Relaxed point defects in Ag2HgSnSeS3 (Cm)

Each is one defect in a periodic cell, named by the atoms that it adds and removes. Nearby atoms may have rearranged, and its site needn't be the most stable one. Unless it was free, the lattice is the bulk crystal's, which may come from another functional.

One S vacancy (Ag12Hg6S17Se6Sn6, charge +2), loosely relaxed in r2SCAN+rVV10:
47
Lattice="8.2062 -4.0473 -5.9861 -8.2904 4.0473 -5.9956 8.2483 8.0946 0.0047" pbc="T T T"
S 6.243 6.195 -10.523
Hg 5.972 4.135 -9.065
Sn 6.044 8.126 -9.068
Hg 1.737 -0.577 -8.729
Sn 1.875 4.954 -8.41
S 4.064 0.041 -7.782
S -0.149 3.9 -7.756
S 8.181 3.986 -7.66
S 4.048 8.074 -7.699
Se -0.153 8.061 -7.562
Se 3.889 3.738 -7.492
Se -0.285 0.126 -7.365
Se 7.984 0.102 -7.392
Se -4.479 3.917 -7.395
Se 12.113 4.087 -7.432
Ag 7.603 -2.311 -6.536
Ag -3.531 6.116 -6.399
Ag 4.107 6.064 -6.204
Ag 0.152 5.785 -6.091
Ag 4.386 -1.736 -6.025
Ag 12.513 1.899 -5.953
Ag 8.276 5.879 -6.042
Ag 0.119 10.196 -5.975
Ag 4.219 1.587 -5.877
Ag 0.182 2.34 -5.874
Ag 4.273 9.776 -5.904
Ag 8.405 2.302 -5.815
S 6.15 5.974 -4.667
S 10.383 6.364 -4.743
S -1.963 2.117 -4.553
S 6.233 2.139 -4.55
S -1.938 6.031 -4.578
S 2.111 6.069 -4.561
S 2.133 9.91 -4.555
S 6.307 -2.04 -4.469
S 2.168 2.019 -4.481
S 10.45 2.08 -4.481
Hg 10.179 4.424 -3.208
Hg 5.871 8.043 -3.18
Sn 1.91 0.057 -3.104
Hg 5.803 0.124 -3.064
Sn -2.123 4.076 -3.145
Sn 6.087 4.108 -3.12
Sn 1.941 7.969 -3.076
Hg 1.888 4.056 -2.933
S 8.156 7.848 -1.799
S 4.162 4.094 -1.643

One S vacancy (Ag12Hg6S17Se6Sn6, charge -2), loosely relaxed in r2SCAN+rVV10:
47
Lattice="8.2062 -4.0473 -5.9861 -8.2904 4.0473 -5.9956 8.2483 8.0946 0.0047" pbc="T T T"
Hg 1.957 0.884 -10.651
S 6.171 6.166 -10.489
Sn 1.9 3.724 -9.192
Sn 5.993 -0.025 -8.989
Sn 10.177 4.067 -8.985
Sn 6.17 8.098 -8.984
Hg -2.062 4.079 -8.932
Hg 5.91 4.139 -8.852
S 3.936 -0.031 -7.811
Se 0.062 0.027 -7.698
S 4.125 8.123 -7.672
S 8.195 3.989 -7.588
Se -4.315 3.831 -7.516
S 0.029 4.212 -7.529
Se -0.181 8.124 -7.455
Se 8.046 0.002 -7.419
Se 12.176 4.002 -7.366
Se 3.805 4.161 -7.358
Ag 7.979 -2.36 -6.215
Ag 4.123 1.811 -6.165
Ag -3.885 6.012 -6.161
Ag 0.069 2.142 -6.138
Ag 8.265 6.028 -6.095
Ag 4.218 -1.731 -6.011
Ag 12.381 1.784 -5.858
Ag 4.148 6.368 -5.89
Ag 8.246 2.202 -5.826
Ag -0.036 6.013 -5.79
Ag 4.128 9.754 -5.759
Ag 0.158 10.251 -5.807
S 2.084 1.921 -4.567
S 10.326 6.147 -4.604
S 6.212 -2.095 -4.499
S 10.299 1.891 -4.48
S -1.96 2.131 -4.528
S 6.082 2.107 -4.517
S 6.228 5.965 -4.529
S 2.069 6.152 -4.467
S -2.158 6.025 -4.411
S 2.122 10.087 -4.321
Sn 1.997 -0.035 -3.135
Hg 1.936 3.997 -3.051
Hg 10.203 3.999 -3.118
Hg 5.964 8.117 -3.067
Sn 6.114 4.043 -3.047
S 8.259 7.876 -1.76
S 4.15 4 -1.6

One S vacancy (Ag12Hg6S17Se6Sn6, charge +1, atomic moments summing to 0.7 μB), relaxed in r2SCAN+rVV10:
47
Lattice="8.2062 -4.0473 -5.9861 -8.2904 4.0473 -5.9956 8.2483 8.0946 0.0047" pbc="T T T"
S 6.305 6.222 -10.546
Sn 6.038 8.135 -9.071
Hg 5.92 4.223 -9.046
Hg 1.732 -0.579 -8.728
Sn 1.919 5.23 -8.222
S 4.052 -0.003 -7.765
S -0.084 3.867 -7.774
S 8.19 3.971 -7.704
S 4.029 8.035 -7.75
Se -0.143 8.057 -7.594
Se 3.932 3.733 -7.498
Se -0.291 0.125 -7.369
Se 7.961 0.11 -7.423
Se -4.486 3.886 -7.379
Se 12.137 4.044 -7.443
Ag 7.591 -2.279 -6.5
Ag -3.629 6.103 -6.4
Ag 8.298 5.86 -6.103
Ag 4.182 6.046 -6.143
Ag 4.406 -1.797 -6.026
Ag -0.045 5.78 -6.032
Ag 0.178 10.187 -6.006
Ag 4.224 1.604 -5.89
Ag 12.539 1.866 -5.912
Ag 0.213 2.364 -5.87
Ag 4.304 9.699 -5.943
Ag 8.335 2.304 -5.822
S 10.386 6.371 -4.761
S 10.421 1.987 -4.566
S -1.96 2.117 -4.56
S 6.208 5.978 -4.646
S 2.074 6.098 -4.61
S 2.169 9.909 -4.556
S 2.182 2.015 -4.46
S 6.205 2.129 -4.501
S -2.067 6.056 -4.542
S 6.3 -2.017 -4.44
Hg 10.135 4.308 -3.406
Sn -2.158 4.078 -3.151
Hg 5.889 8.053 -3.18
Sn 1.919 0.042 -3.099
Sn 6.091 4.115 -3.103
Sn 1.964 7.96 -3.085
Hg 1.877 4.099 -2.971
Hg 5.924 0.146 -2.904
S 8.173 7.874 -1.784
S 4.152 4.115 -1.652

One S vacancy (Ag12Hg6S17Se6Sn6, charge -1, atomic moments summing to 0.7 μB), relaxed in r2SCAN+rVV10:
47
Lattice="8.2062 -4.0473 -5.9861 -8.2904 4.0473 -5.9956 8.2483 8.0946 0.0047" pbc="T T T"
S 6.178 6.163 -10.52
Hg 1.837 1.084 -10.353
Sn 1.924 3.843 -9.087
Sn 5.993 -0.044 -8.994
Hg -2.134 4.072 -8.953
Sn 10.17 4.098 -9.018
Sn 6.16 8.082 -8.997
Hg 5.977 4.119 -8.922
S 3.936 -0.034 -7.819
Se 0.067 0.022 -7.728
S 4.12 8.078 -7.683
S 8.212 3.998 -7.591
Se -4.352 3.842 -7.473
S 0.003 4.164 -7.548
Se 8.046 -0.022 -7.421
Se 12.163 4.008 -7.4
Se 3.87 4.104 -7.375
Se -0.192 8.145 -7.435
Ag 7.966 -2.38 -6.198
Ag 4.158 1.756 -6.121
Ag 0.095 2.101 -6.117
Ag -3.938 6.015 -6.131
Ag 8.293 6.04 -6.094
Ag 4.212 -1.744 -6.027
Ag 12.397 1.798 -5.894
Ag 8.266 2.173 -5.852
Ag 4.146 6.344 -5.883
Ag -0.045 6.019 -5.826
Ag 4.166 9.733 -5.805
Ag 0.185 10.341 -5.811
S 2.104 1.916 -4.564
S 6.233 5.943 -4.552
S 10.336 6.135 -4.598
S 6.191 -2.1 -4.497
S 10.317 1.864 -4.479
S -1.95 2.122 -4.547
S 6.118 2.099 -4.517
S 2.054 6.164 -4.472
S -2.158 5.995 -4.439
S 2.161 10.112 -4.366
Sn 1.992 -0.038 -3.132
Hg 1.931 3.999 -3.053
Hg 10.176 4.021 -3.08
Hg 5.94 8.104 -3.114
Sn 6.107 4.036 -3.045
S 8.243 7.896 -1.769
S 4.139 3.991 -1.607

One Se vacancy (Ag12Hg6S18Se5Sn6, charge +2), loosely relaxed in r2SCAN+rVV10:
47
Lattice="8.2062 -4.0473 -5.9861 -8.2904 4.0473 -5.9956 8.2483 8.0946 0.0047" pbc="T T T"
S 1.924 2.168 -10.635
S 5.973 6.209 -10.58
Hg 2.532 0.019 -9.522
Sn 1.923 4.047 -9.051
Hg 5.935 4.086 -9.147
Sn 6.221 8.098 -8.992
S 4.228 0.057 -7.671
S -0.096 3.893 -7.739
S 8.166 4.176 -7.725
S 4.169 8.081 -7.634
Se 3.91 4.039 -7.469
Se 12.169 4.035 -7.512
Se -0.145 8.087 -7.472
Se 8.161 0.013 -7.45
Se -4.34 4.061 -7.447
Ag 4.04 -1.845 -6.089
Ag 8.3 2.314 -6.055
Ag 0.006 5.785 -6.113
Ag 12.264 1.818 -6.03
Ag 4.232 1.883 -5.951
Ag 4.089 6.269 -5.962
Ag 4.068 9.907 -5.979
Ag -0.184 10.29 -5.976
Ag 8.075 -2.207 -5.93
Ag -4.076 6.239 -5.912
Ag 0.066 2.563 -5.698
Ag 8.321 5.501 -5.683
S 6.004 -2.16 -4.589
S 2.132 1.917 -4.565
S -2.1 2.112 -4.59
S 6.271 2.099 -4.553
S -1.998 5.983 -4.573
S 6.157 5.967 -4.582
S 1.996 6.169 -4.589
S 1.932 10.012 -4.624
S 10.274 1.94 -4.541
S 10.358 6.168 -4.514
Hg 5.956 -0.051 -3.142
Sn 6.153 4.029 -3.087
Sn -1.991 4.051 -3.1
Hg 2.035 4.063 -3.093
Sn 1.956 8.086 -3.095
Hg 6.1 8.086 -3.086
Sn 1.97 0.02 -3.049
Hg 10.283 4.036 -3.005
S -0.004 0.015 -1.661
S 4.201 3.997 -1.663

One Se vacancy (Ag12Hg6S18Se5Sn6, charge -2), relaxed in r2SCAN+rVV10:
47
Lattice="8.2062 -4.0473 -5.9861 -8.2904 4.0473 -5.9956 8.2483 8.0946 0.0047" pbc="T T T"
S 6.029 6.211 -10.674
S 2.049 1.964 -10.441
Sn 1.913 3.946 -9.151
Hg 5.887 4.155 -9.225
Hg 2.069 7.974 -8.987
Sn 6.426 8.116 -8.997
S 3.986 0.061 -8.021
S 8.176 4.15 -7.762
S -0.075 3.928 -7.736
S 4.213 8.147 -7.703
Se 8.076 -0.118 -7.51
Se 3.882 4.016 -7.498
Se -4.288 4.089 -7.46
Se 12.127 4.05 -7.534
Se -0.168 8.193 -7.532
Hg 0.99 -0.025 -7.397
Ag 4.118 -1.636 -6.251
Ag 8.245 2.199 -6.201
Ag 0.069 5.895 -6.184
Ag 4.307 1.643 -6.147
Ag 12.265 1.811 -6.062
Ag 4.188 6.288 -6.078
Ag 4.052 9.918 -5.952
Ag 0.22 2.321 -5.856
Ag 8.449 5.725 -5.859
Ag -4.118 6.299 -5.883
Ag 0.065 10.383 -5.85
Ag 8.318 -2.322 -5.834
S 6.055 -2.165 -4.735
S -1.999 2.111 -4.659
S 10.215 1.895 -4.579
S 6.244 2.089 -4.593
S -1.946 6.002 -4.608
S 6.234 5.986 -4.623
S 2.072 6.201 -4.631
S 2.274 1.932 -4.526
S 10.475 6.139 -4.49
S 2.076 10.22 -4.424
Hg 5.969 -0.16 -3.22
Sn 1.956 8.198 -3.202
Sn 2.021 -0.004 -3.071
Sn 6.149 4.036 -3.145
Sn -2.128 4.055 -3.15
Hg 1.941 4.141 -3.116
Hg 6.047 8.127 -3.106
S 0.023 -0.004 -1.707
S 4.174 3.991 -1.748

One Se vacancy (Ag12Hg6S18Se5Sn6, charge +1, atomic moments summing to 0.8 μB), relaxed in r2SCAN+rVV10:
47
Lattice="8.2062 -4.0473 -5.9861 -8.2904 4.0473 -5.9956 8.2483 8.0946 0.0047" pbc="T T T"
S 1.928 2.168 -10.629
S 5.985 6.258 -10.561
Hg 2.495 0.008 -9.515
Hg 5.92 4.144 -9.192
Sn 1.914 4.045 -9.044
Hg 2.039 8.073 -8.984
Sn 6.4 8.095 -8.873
S 4.193 0.042 -7.664
S -0.108 3.889 -7.742
S 8.156 4.183 -7.739
S 4.204 8.087 -7.665
Se 8.135 0.013 -7.451
Se 3.911 4.027 -7.478
Se 12.161 4.031 -7.515
Se -4.337 4.081 -7.457
Se -0.149 8.092 -7.479
Ag 4.07 -1.864 -6.067
Ag 8.284 2.323 -6.071
Ag 0.005 5.784 -6.124
Ag 12.27 1.83 -6.005
Ag 4.24 1.876 -5.951
Ag 4.087 6.274 -6.002
Ag 4.085 9.914 -6.018
Ag -0.183 10.305 -5.976
Ag 8.083 -2.214 -5.937
Ag -4.071 6.255 -5.907
Ag 0.064 2.566 -5.696
Ag 8.304 5.497 -5.685
S 6.032 -2.204 -4.563
S 2.127 1.91 -4.564
S -2.11 2.121 -4.58
S -1.998 5.989 -4.559
S 6.135 5.953 -4.576
S 1.998 6.175 -4.593
S 1.946 10 -4.638
S 10.249 1.925 -4.534
S 6.266 2.097 -4.539
S 10.345 6.168 -4.517
Hg 5.942 -0.097 -3.187
Sn 1.968 0.01 -3.054
Sn 6.138 4.024 -3.071
Sn -2.026 4.059 -3.09
Hg 2.014 4.069 -3.099
Sn 1.952 8.089 -3.095
Hg 6.093 8.075 -3.097
S -0.007 0.015 -1.67
S 4.174 4.011 -1.665

One Se vacancy (Ag12Hg6S18Se5Sn6, charge -1, atomic moments summing to 0.7 μB), relaxed in r2SCAN+rVV10:
47
Lattice="8.2062 -4.0473 -5.9861 -8.2904 4.0473 -5.9956 8.2483 8.0946 0.0047" pbc="T T T"
S 6.061 6.186 -10.642
S 2.045 1.959 -10.429
Sn 1.934 3.954 -9.153
Hg 5.909 4.107 -9.164
Sn 6.295 8.091 -9.049
S 3.957 0.046 -7.944
S 8.202 4.147 -7.758
Hg 0.823 -0.001 -7.704
S -0.056 3.938 -7.736
S 4.213 8.14 -7.686
Se 8.047 -0.092 -7.512
Se 3.884 4.027 -7.481
Se 12.154 4.039 -7.529
Se -4.302 4.077 -7.458
Se -0.153 8.189 -7.517
Ag 4.169 -1.687 -6.215
Ag 8.297 2.208 -6.169
Ag 0.05 5.891 -6.164
Ag 4.335 1.673 -6.117
Ag 12.298 1.798 -6.074
Ag 4.168 6.288 -6.033
Ag 8.332 -2.287 -5.86
Ag 0.209 2.309 -5.886
Ag 8.456 5.761 -5.901
Ag -4.122 6.288 -5.878
Ag 4.061 9.921 -5.933
Ag 0.084 10.381 -5.847
S 6.105 -2.162 -4.673
S -2.002 2.121 -4.651
S 2.244 1.911 -4.568
S 10.27 1.913 -4.575
S 6.278 2.086 -4.592
S -1.968 5.994 -4.597
S 6.249 5.986 -4.632
S 2.057 6.182 -4.615
S 10.46 6.173 -4.538
S 2.086 10.22 -4.409
Hg 5.986 -0.111 -3.17
Sn 1.981 8.184 -3.199
Sn 2.011 0.006 -3.069
Sn 6.161 4.038 -3.149
Sn -2.173 4.054 -3.135
Hg 1.932 4.102 -3.11
Hg 6.061 8.124 -3.116
Hg 10.316 3.98 -3.036
S 0.021 -0.003 -1.701
S 4.185 3.979 -1.747

One Ag vacancy (Ag11Hg6S18Se6Sn6, charge -1), relaxed in r2SCAN+rVV10:
47
Lattice="8.2062 -4.0473 -5.9861 -8.2904 4.0473 -5.9956 8.2483 8.0946 0.0047" pbc="T T T"
S 1.844 2.185 -10.665
S 6.166 6.178 -10.556
Hg 1.857 0.131 -9.166
Sn 1.942 4.016 -9.102
Hg 6.016 4.073 -9.077
Sn 6.065 8.142 -9.11
S 4.051 -0.022 -7.695
S 8.234 4.006 -7.656
S -0.023 4.06 -7.688
S 4.091 8.104 -7.692
Se 3.922 4.042 -7.469
Se -4.297 4.078 -7.516
Se 12.202 4.073 -7.482
Se -0.224 8.116 -7.466
Se 8.038 8.082 -7.481
Se 7.977 -0.275 -7.368
Ag 8.308 2.027 -6.111
Ag 0.033 10.403 -6.068
Ag 4.199 1.801 -5.978
Ag 12.415 1.837 -6.004
Ag 0.042 2.215 -5.982
Ag 0.06 5.882 -5.983
Ag 8.283 5.875 -5.978
Ag 4.162 6.272 -5.977
Ag 4.127 9.961 -5.995
Ag 4.268 -1.822 -5.92
Ag -4.163 6.254 -5.893
S 6.386 -2.155 -4.653
S 2.096 1.941 -4.559
S 10.316 1.928 -4.561
S -2.075 2.13 -4.567
S 6.247 2.105 -4.563
S 10.345 6.183 -4.563
S 2.033 10.036 -4.557
S -2.046 5.967 -4.543
S 6.196 5.98 -4.529
S 2.08 6.141 -4.511
Hg 6.052 -0.113 -3.168
Sn 1.948 0.016 -3.073
Sn -2.137 4.04 -3.051
Sn 6.079 4.023 -3.084
Hg 10.152 4.046 -3.095
Sn 1.997 8.11 -3.08
Hg 1.805 4.036 -2.995
Hg 6.2 8.111 -3.006
S 4.114 4.011 -1.68
S 0.075 0.219 -1.587

One Hg vacancy (Ag12Hg5S18Se6Sn6, charge -2), relaxed in r2SCAN+rVV10:
47
Lattice="8.2062 -4.0473 -5.9861 -8.2904 4.0473 -5.9956 8.2483 8.0946 0.0047" pbc="T T T"
S 6.126 6.175 -10.533
S 2.05 2.002 -10.396
Sn 1.936 3.985 -9.116
Hg 6.012 4.05 -9.054
Sn 5.999 -0.003 -9.024
Sn 6.142 8.098 -9.005
S 3.936 -0.003 -7.86
Se 0.048 0.012 -7.77
S -0.019 4.073 -7.665
S 4.11 8.144 -7.66
S 8.232 4.03 -7.648
Se 12.151 4.037 -7.458
Se -4.327 4.054 -7.465
Se 3.902 4.055 -7.458
Se -0.215 8.159 -7.462
Se 8.037 -0.077 -7.449
Ag 4.147 -1.708 -6.078
Ag 4.168 1.704 -6.087
Ag 0.038 2.041 -6.12
Ag 8.265 6.079 -6.126
Ag 12.391 1.811 -5.982
Ag 8.271 2.156 -5.988
Ag 0.064 5.925 -5.988
Ag 4.188 6.283 -5.988
Ag 8.362 -2.267 -5.853
Ag -4.161 6.269 -5.881
Ag 4.097 9.931 -5.872
Ag 0.128 10.347 -5.864
S 6.135 -2.148 -4.578
S 2.078 1.916 -4.582
S -1.996 2.146 -4.575
S 6.161 2.114 -4.562
S 6.236 5.994 -4.556
S 10.3 6.182 -4.576
S 10.308 1.945 -4.527
S -2.024 5.966 -4.542
S 2.096 6.151 -4.533
S 2.095 10.142 -4.4
Sn 1.978 0.003 -3.082
Hg 6.068 -0.05 -3.076
Hg 1.899 4.028 -3.084
Sn 6.104 4.053 -3.094
Hg 10.194 4.071 -3.067
Hg 6.032 8.148 -3.076
Sn 1.973 8.156 -3.124
S 0.015 -0.005 -1.663
S 4.141 4.006 -1.684

One Sn vacancy (Ag12Hg6S18Se6Sn5, charge -4), relaxed in r2SCAN+rVV10:
47
Lattice="8.2062 -4.0473 -5.9861 -8.2904 4.0473 -5.9956 8.2483 8.0946 0.0047" pbc="T T T"
S 2.025 2.081 -10.542
S 6.127 6.141 -10.5
Hg 6.016 3.741 -9.26
Sn 1.964 4.01 -9.093
Sn 6.079 8.103 -9.08
Hg 2.254 -0.021 -8.816
S 4.407 0.01 -7.762
S 0.01 4.045 -7.66
S 8.222 4.038 -7.659
S 4.085 8.116 -7.687
Se 7.652 -0.022 -7.628
Se -4.35 4.042 -7.476
Se 12.195 4.049 -7.476
Se 3.949 4.062 -7.495
Se -0.206 8.046 -7.462
Se 8.097 8.133 -7.542
Ag 8.333 -1.977 -6.101
Ag 8.303 1.965 -6.137
Ag 4.147 -1.687 -6.045
Ag 4.132 1.705 -6.039
Ag 12.416 1.81 -6.019
Ag 8.26 5.935 -6.017
Ag 4.186 6.266 -5.974
Ag 0.019 10.292 -5.969
Ag -0.045 2.2 -5.885
Ag -3.975 6.312 -5.934
Ag 4.261 9.913 -5.906
Ag -0.055 5.835 -5.85
S 6.198 -2.125 -4.58
S 10.306 1.918 -4.569
S 6.212 2.128 -4.576
S 10.315 6.179 -4.555
S 2.099 1.98 -4.524
S -2.073 2.351 -4.516
S -2.096 5.731 -4.504
S 6.215 5.999 -4.492
S 2.099 6.144 -4.523
S 2.062 10.02 -4.536
Hg 6.035 8.407 -3.259
Sn 1.955 0.042 -3.091
Hg 6.062 0 -3.065
Sn 6.088 4.035 -3.084
Hg 10.157 4.048 -3.096
Sn 1.984 8.085 -3.076
Hg 1.633 4.061 -2.833
S 0.005 0.001 -1.67
S 4.09 4.02 -1.74

One Sn vacancy (Ag12Hg6S18Se6Sn5, charge -3, atomic moments summing to 0.8 μB), relaxed in r2SCAN+rVV10:
47
Lattice="8.2062 -4.0473 -5.9861 -8.2904 4.0473 -5.9956 8.2483 8.0946 0.0047" pbc="T T T"
S 2.048 2.102 -10.578
S 6.145 6.13 -10.511
Hg 6.013 3.747 -9.242
Sn 1.965 4.021 -9.092
Sn 6.098 8.084 -9.083
Hg 2.262 -0.002 -8.87
S 4.401 0.005 -7.735
S 0.008 4.046 -7.662
S 8.216 4.04 -7.67
S 4.107 8.107 -7.685
Se -0.115 0.035 -7.551
Se 7.667 -0.029 -7.596
Se -4.345 4.042 -7.474
Se 3.948 4.059 -7.5
Se 12.195 4.053 -7.481
Se -0.215 8.063 -7.473
Ag 8.332 -2.02 -6.08
Ag 8.293 1.996 -6.118
Ag 4.157 -1.699 -6.02
Ag 4.115 1.702 -6.02
Ag 12.423 1.826 -6.008
Ag 8.246 5.929 -6.019
Ag 4.165 6.257 -5.961
Ag 0.04 10.301 -5.964
Ag -0.086 2.186 -5.896
Ag -0.082 5.85 -5.86
Ag -3.942 6.307 -5.941
Ag 4.274 9.906 -5.905
S 6.204 -2.133 -4.568
S 10.295 1.919 -4.587
S 6.189 2.132 -4.573
S 10.311 6.176 -4.566
S 2.063 1.974 -4.546
S -2.075 2.361 -4.489
S -2.098 5.722 -4.476
S 6.205 6.011 -4.503
S 2.065 6.142 -4.534
S 2.087 10.024 -4.544
Hg 6.036 8.404 -3.238
Sn 1.964 0.034 -3.097
Hg 6.065 0.001 -3.06
Hg 10.168 4.045 -3.09
Sn 6.074 4.051 -3.092
Sn 1.986 8.085 -3.078
Hg 1.645 4.057 -2.857
S 0.007 -0.006 -1.682
S 4.078 4.029 -1.73

One interstitial S atom (Ag12Hg6S19Se6Sn6, charge -2), loosely relaxed in r2SCAN+rVV10:
49
Lattice="8.2062 -4.0473 -5.9861 -8.2904 4.0473 -5.9956 8.2483 8.0946 0.0047" pbc="T T T"
S 1.97 2.143 -10.604
S 6.06 6.417 -10.556
Sn 6.023 8.312 -9.159
Hg 1.841 -0.038 -9.137
Sn 1.903 4.047 -9.124
Sn 9.753 4.058 -9.068
Hg 5.957 3.957 -8.923
S 4.114 0.047 -7.785
S 4.059 8.28 -7.755
S -0.007 4.132 -7.673
Se -0.121 7.989 -7.677
Se 7.972 0.097 -7.591
Se 3.891 4.006 -7.468
Se 8.008 8.178 -7.537
Se -4.527 4.116 -7.297
Se 11.795 4.092 -7.294
S 8.182 4.264 -7.197
Ag 4.413 6.347 -6.258
Ag 8.252 -2.15 -6.21
Ag 12.574 1.792 -6.194
Ag 4.442 -1.801 -6.117
Ag -0.056 2.246 -6.007
Ag 4.085 1.746 -5.931
Ag 8.352 2.162 -5.897
Ag 0.705 5.715 -5.912
Ag 4.379 9.928 -5.876
Ag 0.023 10.042 -5.823
Ag 8.375 6.238 -5.716
Ag -4.014 6.515 -5.713
S -2.157 4.992 -5.285
S 10.467 1.866 -4.632
S 6.174 2.049 -4.593
S 10.549 6.307 -4.593
S 6.331 -1.815 -4.492
S 1.998 1.906 -4.531
S 6.2 6.035 -4.503
S 2.207 10.022 -4.519
S 2.618 6.198 -4.382
S -0.441 7.524 -4.445
S -1.919 1.643 -4.33
Sn -2.188 3.805 -3.276
Hg 10.161 4.104 -3.344
Sn 6.136 4.014 -3.171
Hg 1.867 4.125 -3.169
Sn 1.879 -0.003 -3.009
Hg 5.832 0.161 -2.844
Hg 5.734 7.835 -2.648
S 4.185 3.922 -1.741
S 8.188 7.894 -1.567

One interstitial S atom (Ag12Hg6S19Se6Sn6, charge -1, atomic moments summing to 0.8 μB), relaxed in r2SCAN+rVV10:
49
Lattice="8.2062 -4.0473 -5.9861 -8.2904 4.0473 -5.9956 8.2483 8.0946 0.0047" pbc="T T T"
S 5.977 6.518 -10.598
S 1.965 2.109 -10.541
Hg 1.87 -0.058 -9.077
Sn 1.929 4.034 -9.09
Sn 9.837 4.056 -9.123
Sn 6.044 8.336 -9.097
Hg 5.963 4.037 -8.966
Se -0.071 8.023 -7.783
S 4.119 0 -7.734
S 4.073 8.284 -7.705
S 0.03 4.13 -7.609
Se 8.032 0.017 -7.508
Se 3.933 3.98 -7.466
Se 8.026 8.109 -7.495
Se 11.852 4.138 -7.38
Se -4.443 4.117 -7.308
S 8.206 4.13 -7.303
Ag 12.521 1.855 -6.251
Ag 4.252 6.322 -6.209
Ag 8.285 -2.246 -6.135
Ag 4.446 -1.81 -6.036
Ag 0.018 2.202 -6.02
Ag 4.078 1.737 -5.927
Ag -3.866 1.886 -5.863
Ag 8.367 2.119 -5.871
Ag -0.04 10.1 -5.86
Ag 0.215 5.845 -5.797
Ag 8.355 6.07 -5.766
Ag -4.113 6.463 -5.8
S -2.137 5.231 -5.018
S 10.485 1.823 -4.638
S 6.18 2.026 -4.612
S 6.16 6.012 -4.576
S 10.515 6.277 -4.624
S -0.472 7.926 -4.643
S 2.189 10.056 -4.568
S 6.355 -1.824 -4.463
S 2.024 1.869 -4.495
S 2.374 6.112 -4.468
S -1.893 1.714 -4.374
Hg 10.292 4.053 -3.376
Sn -2.139 3.786 -3.158
Sn 6.156 4.006 -3.228
Hg 1.934 4.027 -3.072
Sn 1.941 -0.057 -3
Hg 5.941 0.158 -2.831
Hg 5.77 7.831 -2.768
S 4.237 3.95 -1.747
S 8.206 7.887 -1.598

One interstitial Se atom (Ag12Hg6S18Se7Sn6, charge -2), loosely relaxed in r2SCAN+rVV10:
49
Lattice="8.2062 -4.0473 -5.9861 -8.2904 4.0473 -5.9956 8.2483 8.0946 0.0047" pbc="T T T"
S 6.353 5.9 -10.438
S 2.119 2.007 -10.193
Sn 6.252 7.912 -9.106
Sn 1.952 4.044 -9.002
Hg 6.104 3.806 -8.784
Sn 10.211 4.442 -8.85
Hg 1.979 -0.827 -8.683
S 4.238 8.036 -7.803
Se -4.252 4.233 -7.658
S -0.025 4.22 -7.612
Se -0.232 8.12 -7.558
S 4.214 -0.043 -7.521
Se 8.105 -0.248 -7.407
S 8.214 3.879 -7.423
Se 3.912 4.213 -7.385
Se 12.27 3.782 -7.272
Se 8.017 8.145 -7.312
Ag -3.648 2.049 -6.439
Ag 4.212 1.976 -6.056
Ag 4.331 -2.045 -5.999
Ag 8.426 1.889 -5.966
Ag -0.04 2.346 -5.965
Ag 8.617 -2.464 -5.892
Ag 8.24 5.871 -5.933
Ag 3.822 6.448 -5.87
Ag 12.566 1.533 -5.835
Ag 0.17 6.035 -5.849
Ag -4.166 6.294 -5.777
Se 2.17 9.113 -5.52
S 1.688 11.257 -5.26
S 2.092 1.919 -4.682
S 6.391 -2.274 -4.572
S 6.251 2.029 -4.63
S 6.067 5.856 -4.635
S 10.394 6.117 -4.633
S 10.422 1.9 -4.505
S -2.124 2.079 -4.531
S -2.025 5.895 -4.492
S 2.018 6.213 -4.192
Hg 6.163 -0.145 -3.181
Sn 2.011 -0.017 -3.217
Hg 5.766 7.951 -3.219
Sn 6.07 3.928 -3.138
Hg 1.936 3.976 -3.119
Hg 10.244 4.05 -3.07
Sn -2.1 3.971 -3.008
S -0.069 0.282 -2.077
S 4.143 3.889 -1.676
Ag 7.672 6.517 -0.527

One interstitial Ag atom (Ag13Hg6S18Se6Sn6, charge +1), loosely relaxed in r2SCAN+rVV10:
49
Lattice="8.2062 -4.0473 -5.9861 -8.2904 4.0473 -5.9956 8.2483 8.0946 0.0047" pbc="T T T"
S 6.303 6.352 -10.655
S 1.906 2.1 -10.512
Hg 1.863 -0.038 -9.087
Hg 5.286 4.819 -9.13
Sn 6.106 8.256 -9.09
Ag 7.226 2.791 -9.032
Sn 1.734 4.012 -9.046
S 4.109 8.013 -7.751
S 4.06 -0.086 -7.676
S -0.132 4.094 -7.553
S 8.438 4.254 -7.628
Se 8.016 -0.004 -7.527
Se 8.05 8.095 -7.463
Se 3.74 3.856 -7.42
Se -4.351 4.039 -7.398
Se 12.312 3.976 -7.366
Se -0.221 7.989 -7.413
Ag 8.235 -2.209 -6.063
Ag 8.326 2.284 -6.094
Ag 4.16 6.167 -6.07
Ag 4.289 9.842 -6.08
Ag 4.184 -1.882 -5.956
Ag 0.102 2.191 -5.983
Ag -4.313 6.337 -5.996
Ag 0.297 10.172 -6.03
Ag 4.282 1.608 -5.885
Ag 12.41 1.743 -5.871
Ag 8.267 6.02 -5.821
Ag 0.02 5.872 -5.736
S -2.257 5.666 -4.667
S -1.983 1.884 -4.576
S 2.139 1.882 -4.563
S 6.305 2.1 -4.563
S 6.143 5.889 -4.56
S 6.229 -1.966 -4.539
S 10.294 1.875 -4.529
S 10.365 6.132 -4.51
S 2.152 6.175 -4.519
S 2.255 10.014 -4.548
Sn 2.009 -0.027 -3.058
Sn -2.217 3.789 -3.123
Hg 1.937 3.997 -3.108
Sn 6.119 3.992 -3.059
Hg 10.109 4.025 -3.06
Hg 5.998 0.088 -2.991
Hg 6.125 7.937 -3.033
Sn 2.202 8.121 -3.04
S 4.133 4.062 -1.693
S 8.305 8.018 -1.64
